Relaxed crystal structures

Fe2CoIr (Fm-3m), relaxed in PBE:
{"group": "Fm-3m", "cell": {"a": 5.888}, "sites": [["Fe", "8c", 0.25, 0.25, 0.25], ["Co", "4b", 0.5, 0.5, 0.5], ["Ir", "4a", 0, 0, 0]]}

Fe2IrPd (I4/mmm), relaxed in r2SCAN:
{"group": "I4/mmm", "cell": {"a": 4.371, "c": 5.71}, "sites": [["Fe", "4d", 0, 0.5, 0.25], ["Ir", "2a", 0, 0, 0], ["Pd", "2b", 0, 0, 0.5]]}

Fe4CoRhIr2 (R-3m), relaxed in r2SCAN:
{"group": "R-3m", "cell": {"a": 4.201, "c": 20.581}, "sites": [["Co", "3a", 0, 0, 0], ["Rh", "3b", 0, 0, 0.5], ["Ir", "6c", 0, 0, 0.2502], ["Fe", "6c", 0, 0, 0.1225], ["Fe", "6c", 0, 0, 0.3729]]}

Fe9Rh3Ir4 (Pm-3m), relaxed in r2SCAN:
{"group": "Pm-3m", "cell": {"a": 5.975}, "sites": [["Fe", "1a", 0, 0, 0], ["Fe", "8g", 0.2467, 0.2467, 0.2467], ["Rh", "3d", 0.5, 0, 0], ["Ir", "3c", 0, 0.5, 0.5], ["Ir", "1b", 0.5, 0.5, 0.5]]}

MnFeCoIr (F-43m), relaxed in r2SCAN:
{"group": "F-43m", "cell": {"a": 5.906}, "sites": [["Ir", "4a", 0, 0, 0], ["Co", "4b", 0.5, 0.5, 0.5], ["Fe", "4c", 0.25, 0.25, 0.25], ["Mn", "4d", 0.75, 0.75, 0.75]]}

Fe9Ir7 (Pm-3m), relaxed in r2SCAN:
{"group": "Pm-3m", "cell": {"a": 5.989}, "sites": [["Fe", "1a", 0, 0, 0], ["Fe", "8g", 0.2473, 0.2473, 0.2473], ["Ir", "3d", 0.5, 0, 0], ["Ir", "3c", 0, 0.5, 0.5], ["Ir", "1b", 0.5, 0.5, 0.5]]}

Fe9Ir7 (Pm-3m), relaxed in PBE:
{"group": "Pm-3m", "cell": {"a": 5.962}, "sites": [["Fe", "1a", 0, 0, 0], ["Fe", "8g", 0.2451, 0.2451, 0.2451], ["Ir", "3d", 0.5, 0, 0], ["Ir", "3c", 0, 0.5, 0.5], ["Ir", "1b", 0.5, 0.5, 0.5]]}
